Relaxed surfaces of Li2CaSnO4 (I-42m)

Miller indices refer to the conventional cell with roughly a = 5.3 Å, c = 6.8 Å. A slab's termination, or an adsorbate's site, needn't be the most stable one. Unless it was free, the lattice is the bulk crystal's, which may come from another functional.

A (001) slab (4 Ca, 8 Li, 16 O and 4 Sn atoms), relaxed in r2SCAN:
32
Lattice="5.2654 0 0 0 5.2654 0 0 0 28.6491" pbc="T T F"
Li 0 2.633 7.441
O 1.243 1.568 8.186
O 4.022 3.697 8.186
Sn 2.633 2.633 9.074
Ca 0 0 9.471
O 3.702 1.491 10.274
O 1.563 3.775 10.274
Li 2.633 0 10.927
Li 0 2.633 10.859
O 1.086 1.114 11.552
O 4.18 4.151 11.552
Ca 2.633 2.633 12.377
Sn 0 0 12.767
O 4.019 1.232 13.657
O 1.247 4.033 13.657
Li 2.633 0 14.336
Li 0 2.633 14.313
O 1.386 1.401 14.992
O 3.879 3.865 14.992
Sn 2.633 2.633 15.882
Ca 0 0 16.272
O 3.718 1.518 17.097
O 1.547 3.747 17.097
Li 0 2.633 17.722
Li 2.633 0 17.79
O 1.069 1.142 18.375
O 4.196 4.123 18.375
Ca 2.633 2.633 19.179
Sn 0 0 19.575
O 3.876 1.064 20.463
O 1.389 4.201 20.463
Li 2.633 0 21.208

A (001) slab (4 Ca, 8 Li, 16 O and 4 Sn atoms), relaxed in r2SCAN with the first 12 atoms held:
32
Lattice="5.2654 0 0 0 5.2654 0 0 0 28.0101" pbc="T T F"
O 1.465 1.465 11.556
O 3.8 3.8 11.556
Ca 0 0 12.621
Sn 2.633 2.633 12.621
O 3.8 1.465 13.686
O 1.465 3.8 13.686
Li 2.633 0 14.325
Li 0 2.633 14.325
O 1.167 1.167 14.964
O 4.098 4.098 14.964
Sn 0 0 16.028
Ca 2.633 2.633 16.028
Li 2.633 0 7.52
Li 0 2.633 7.52
O 1.272 1.272 8.035
O 3.993 3.993 8.035
Sn 0 0 9.028
Ca 2.633 2.633 9.464
O 4.128 1.138 10.155
O 1.138 4.128 10.155
Li 2.633 0 10.962
Li 0 2.633 10.962
O 4.083 1.182 17.003
O 1.182 4.083 17.003
Li 2.633 0 17.788
Li 0 2.633 17.788
O 1.479 1.479 18.287
O 3.786 3.786 18.287
Ca 0 0 19.406
Sn 2.633 2.633 19.441
O 3.852 1.413 20.296
O 1.413 3.852 20.296
